Relaxed point defects in Mg2ZnS3 (Cc)

Each is one defect in a periodic cell, named by the atoms that it adds and removes. Nearby atoms may have rearranged, and its site needn't be the most stable one. Unless it was free, the lattice is the bulk crystal's, which may come from another functional.

As in place of one S atom (AsMg16S23Zn8, charge +1), relaxed in r2SCAN:
48
Lattice="-5.6666 5.9173 6.4257 -5.6666 -5.9173 6.4257 7.9747 5.9173 6.4317" pbc="T T T"
Mg -0.945 -0.948 3.24
S -2.302 0.95 3.899
S 1.171 2.858 4.032
Zn 4.016 5.039 6.194
Mg -2.388 -3.048 6.314
Mg -2.217 0.805 6.337
Mg 1.126 2.863 6.449
Mg -5.446 2.966 6.403
Zn -2.196 4.756 6.417
S -3.505 -1.086 7.16
S -3.201 2.802 7.207
S 3.48 3.072 7.157
S -0.002 4.88 7.211
S 0.025 0.854 7.274
S -5.766 5.314 7.311
As -3.647 6.416 7.44
Mg -6.781 -2.939 9.642
Mg -3.416 -1.049 9.589
Zn -6.766 0.95 9.642
Zn 0.004 1.028 9.593
Mg -3.357 2.92 9.634
Mg 3.473 3.111 9.573
Mg 0.003 4.923 9.639
Zn 3.423 6.908 9.676
Mg 0 8.853 9.691
Zn -3.422 6.786 9.839
S 2.259 1.101 10.249
S -7.859 2.937 10.317
S -1.079 -0.897 10.443
S -4.557 0.939 10.417
S -1.07 2.891 10.442
S 2.326 8.844 10.424
S -7.875 -0.933 10.495
S 2.303 5.041 10.496
S -1.169 6.88 10.467
S -4.436 4.859 10.684
Mg 2.236 1.514 12.57
Mg -4.605 0.996 12.844
Mg -1.183 3.006 12.852
Zn 2.268 5.113 12.854
Mg -1.095 6.899 12.88
Zn -4.544 4.845 13.001
S -2.278 0.987 13.714
S -5.789 2.943 13.685
S 1.087 3.254 13.655
S -2.32 4.953 13.703
S 1.21 7.004 13.715
Mg -2.201 4.959 16.122

As in place of one S atom (AsMg16S23Zn8, charge +3), loosely relaxed in r2SCAN:
48
Lattice="-5.6666 5.9173 6.4257 -5.6666 -5.9173 6.4257 7.9747 5.9173 6.4317" pbc="T T T"
Mg -0.96 -0.723 3.056
Mg -1.125 3.012 3.343
S -2.32 1.046 4.016
S 1.165 2.866 4.105
Zn -5.642 -0.979 6.415
Mg -2.374 0.787 6.408
Mg 1.089 2.946 6.545
Zn 4.506 4.894 6.536
Zn -2.375 4.481 6.88
S 6.78 5.03 7.086
S -3.447 -1.25 7.188
S -0.059 0.894 7.253
S 3.405 3.004 7.254
S -0.178 4.885 7.313
S -3.479 2.691 7.456
Zn -0.518 0.84 9.433
Zn -6.511 1.195 9.434
Mg -3.353 -1.115 9.624
Mg 3.696 3.134 9.642
Mg 0.091 4.86 9.746
Zn 3.447 6.871 9.659
Mg -3.276 2.882 9.883
S -7.598 3.11 10.141
Zn -3.286 6.898 10.335
S -7.807 -0.587 10.378
S 2.428 8.847 10.4
S -4.465 0.876 10.479
S -4.403 4.963 10.527
S 2.384 4.969 10.512
S -1.054 6.9 10.46
S -1.068 -1.017 10.554
S -0.864 2.746 10.636
S 3 1.043 10.9
As -8.769 0.52 12.159
Mg 1.166 1.246 12.464
Mg -7.712 3.029 12.524
Mg 2.31 8.933 12.813
Mg -4.563 0.902 12.895
Zn -4.58 4.912 12.896
Mg -1.022 6.971 12.911
Mg -1.307 3.051 13.086
S -5.593 2.976 13.639
S 1.284 6.88 13.597
S -2.254 0.896 13.737
S -2.392 5.094 13.651
S 1.029 3.217 13.793
Mg -2.175 4.914 16.019
Mg -5.548 2.971 16.062

As in place of one S atom (AsMg16S23Zn8, charge +2, atomic moments summing to 0.6 μB), relaxed in r2SCAN:
48
Lattice="-5.6666 5.9173 6.4257 -5.6666 -5.9173 6.4257 7.9747 5.9173 6.4317" pbc="T T T"
Mg -0.967 -0.93 3.246
S -2.306 0.971 3.9
S 1.182 2.817 3.958
Zn 4.016 5.046 6.186
Mg -2.33 -2.946 6.277
Mg -2.219 0.798 6.331
Mg 1.155 2.841 6.415
Mg -5.462 2.93 6.393
Zn -2.108 4.624 6.471
S 3.489 3.068 7.124
S -3.521 -1.074 7.161
S -3.226 2.781 7.232
S 0.038 4.86 7.217
S 0.023 0.865 7.254
S -5.767 5.342 7.282
As -3.704 6.376 7.382
Mg 3.469 3.117 9.545
Mg -3.396 -1.043 9.579
Zn 0.01 1.025 9.578
Mg 0.032 4.889 9.649
Mg -6.822 -2.901 9.674
Zn -6.774 0.969 9.66
Mg -3.339 2.866 9.659
Zn 3.417 6.901 9.675
Mg 0.017 8.88 9.67
Zn -3.375 6.746 10.001
S 2.255 1.12 10.247
S -7.861 2.955 10.295
S -1.074 -0.893 10.437
S -4.572 0.914 10.425
S -1.059 2.88 10.449
S -1.141 6.877 10.433
S 2.332 8.845 10.422
S 2.313 5.034 10.506
S -7.922 -0.878 10.591
S -4.435 4.832 10.655
Mg 2.111 1.555 12.552
Mg -4.586 0.995 12.846
Mg -1.2 3.014 12.859
Zn 2.257 5.122 12.853
Mg -1.082 6.899 12.874
Zn -4.541 4.86 13.005
S -2.27 0.986 13.721
S -5.763 2.95 13.663
S 1.055 3.299 13.696
S -2.329 4.969 13.693
S 1.201 7 13.736
Mg -2.231 4.972 16.116

As in place of one S atom (AsMg32S47Zn16, charge -1), relaxed in r2SCAN:
96
Lattice="4.5126 0 -12.8544 -13.6413 0 -0.0059 -6.8207 11.8346 -0.003" pbc="T T T"
Mg -9.115 8.818 -12.855
Mg -2.276 8.866 -12.852
Mg -2.354 0.976 -12.836
Zn -9.118 4.94 -12.842
Zn -2.283 4.97 -12.839
Zn -12.547 10.89 -12.832
Zn -5.737 10.873 -12.847
S -10.276 3.05 -12.086
S -3.369 3.062 -12.078
S -0.074 4.913 -12.079
S -6.9 4.978 -12.091
S -13.619 8.876 -12.089
S -6.817 8.942 -12.079
S -10.273 10.786 -12.083
S -3.541 10.816 -12.095
As -6.85 0.947 -12.02
S -0.035 0.92 -11.994
S -10.237 6.826 -11.992
S -3.408 6.856 -11.998
Zn -6.839 0.959 -9.672
Mg -10.222 2.984 -9.654
Mg -6.854 4.905 -9.654
Mg -13.661 8.925 -9.663
Mg -10.268 10.858 -9.653
Mg -3.402 10.853 -9.661
Zn -0.012 0.959 -9.634
Mg -3.443 2.968 -9.643
Mg -0.021 4.925 -9.645
Zn -10.247 6.877 -9.634
Zn -3.426 6.874 -9.636
Mg -6.83 8.912 -9.648
S 2.211 0.996 -8.876
S -1.117 2.887 -8.87
S -8.019 6.918 -8.88
S -1.203 6.912 -8.873
S -11.35 8.803 -8.868
S -4.52 8.809 -8.873
S -4.597 0.995 -8.814
S -7.949 2.907 -8.813
S -11.365 4.987 -8.786
S -4.549 4.99 -8.782
S -7.954 10.909 -8.787
S -14.781 10.891 -8.738
Mg -11.373 0.987 -6.443
Mg -4.569 0.987 -6.407
Mg -7.976 2.936 -6.408
Mg -1.138 2.914 -6.436
Zn -11.373 4.958 -6.428
Zn -4.556 4.952 -6.424
Mg -14.79 6.896 -6.445
Mg -7.965 6.917 -6.446
Mg -11.379 8.849 -6.436
Mg -4.549 8.849 -6.438
Zn -14.793 10.859 -6.414
Zn -7.957 10.874 -6.43
S -12.471 3.028 -5.659
S -9.155 4.946 -5.662
S -2.33 4.907 -5.663
S -15.889 8.918 -5.656
S -9.067 8.95 -5.659
S -5.739 10.838 -5.659
S -9.082 0.918 -5.563
S -2.264 0.916 -5.576
S -5.664 3.036 -5.632
S -12.492 6.84 -5.572
S -5.669 6.844 -5.574
S -12.571 10.828 -5.635
Zn -9.11 0.953 -3.198
Zn -2.284 0.96 -3.221
Mg -12.486 2.97 -3.21
Mg -5.696 2.988 -3.199
Mg -2.269 4.911 -3.222
Mg -9.09 4.953 -3.232
Zn -12.496 6.865 -3.21
Zn -5.681 6.879 -3.209
Mg -15.91 8.881 -3.227
Mg -9.081 8.924 -3.221
Mg -12.528 10.842 -3.201
Mg -5.663 10.859 -3.206
S -0.083 0.995 -2.481
S -10.167 2.922 -2.483
S -10.276 6.934 -2.451
S -6.884 0.997 -2.428
S -3.385 2.887 -2.439
S -13.613 4.977 -2.36
S -6.798 5.003 -2.351
S -3.46 6.89 -2.449
S -13.601 8.786 -2.441
S -6.773 8.814 -2.443
S -17.003 10.871 -2.393
S -10.223 10.913 -2.36
Mg -13.698 0.992 -0.029
Mg -3.432 2.92 -0.001
Mg -10.204 2.974 -0.023
Mg -17.039 6.879 -0.012
Mg -10.216 6.93 -0.007

As in place of one S atom (AsMg32S47Zn16, atomic moments summing to 0.5 μB), relaxed in r2SCAN:
96
Lattice="4.5126 0 -12.8544 -13.6413 0 -0.0059 -6.8207 11.8346 -0.003" pbc="T T T"
Mg -9.083 8.826 -12.858
Mg -2.33 0.982 -12.846
Zn -2.328 4.953 -12.842
Zn -5.684 10.896 -12.844
S -3.471 3.024 -12.09
S -10.267 3.082 -12.075
S -0.116 4.905 -12.08
S -6.932 4.986 -12.078
S -13.627 8.882 -12.082
S -6.775 8.967 -12.079
S -10.254 10.795 -12.079
S -3.438 10.884 -12.098
S -0.016 0.926 -11.995
S -10.245 6.852 -11.996
S -3.417 6.852 -11.994
As -6.805 0.831 -11.928
Zn -0.018 0.961 -9.633
Mg -10.234 2.994 -9.632
Mg -3.452 2.986 -9.637
Mg -6.854 4.925 -9.628
Mg -0.03 4.925 -9.642
Zn -10.25 6.882 -9.634
Zn -3.428 6.879 -9.632
Mg -13.657 8.912 -9.644
Mg -6.826 8.92 -9.644
Mg -10.26 10.847 -9.64
Mg -3.412 10.861 -9.645
Zn -6.828 0.951 -9.536
S 2.205 1.002 -8.879
S -1.132 2.886 -8.882
S -8.025 6.932 -8.881
S -1.209 6.913 -8.871
S -11.352 8.806 -8.862
S -4.515 8.817 -8.875
S -4.589 0.997 -8.804
S -7.946 2.905 -8.813
S -11.37 4.998 -8.794
S -4.552 4.999 -8.777
S -7.954 10.914 -8.782
S -14.783 10.891 -8.729
Mg -11.375 0.986 -6.445
Mg -4.563 0.99 -6.384
Mg -7.973 2.94 -6.394
Mg -1.15 2.923 -6.447
Zn -11.368 4.967 -6.437
Zn -4.556 4.955 -6.417
Mg -14.788 6.898 -6.441
Mg -7.967 6.924 -6.443
Mg -4.547 8.845 -6.436
Mg -11.38 8.85 -6.427
Zn -14.789 10.86 -6.388
Zn -7.957 10.875 -6.426
S -12.475 3.036 -5.697
S -9.156 4.947 -5.662
S -2.332 4.912 -5.661
S -15.887 8.923 -5.652
S -9.068 8.954 -5.656
S -5.737 10.837 -5.663
S -9.084 0.92 -5.56
S -2.255 0.922 -5.572
S -5.66 3.037 -5.629
S -12.492 6.84 -5.571
S -5.671 6.844 -5.571
S -12.567 10.833 -5.628
Mg -12.502 3.008 -3.271
Zn -9.088 0.945 -3.204
Zn -2.28 0.96 -3.227
Mg -5.685 2.996 -3.197
Mg -2.281 4.919 -3.225
Mg -9.091 4.959 -3.236
Zn -12.5 6.877 -3.214
Zn -5.684 6.877 -3.21
Mg -15.901 8.878 -3.225
Mg -9.086 8.919 -3.224
Mg -12.511 10.848 -3.193
Mg -5.66 10.838 -3.222
S -0.049 1.009 -2.513
S -10.193 2.906 -2.504
S -6.874 1.005 -2.428
S -3.37 2.883 -2.434
S -13.619 4.99 -2.368
S -10.281 6.929 -2.445
S -3.466 6.896 -2.444
S -13.594 8.797 -2.438
S -6.779 8.81 -2.444
S -17.003 10.875 -2.381
S -6.808 4.998 -2.348
S -10.2 10.919 -2.348
Mg -13.73 1.101 -0.112
Mg -10.277 3.06 -0.101
Mg -3.438 2.933 -0.001
Zn -13.654 4.984 -0.011
Mg -17.053 6.865 -0.014
Mg -10.216 6.938 -0.008
Mg -6.796 8.851 -0.01
Zn -16.991 10.784 -0.007
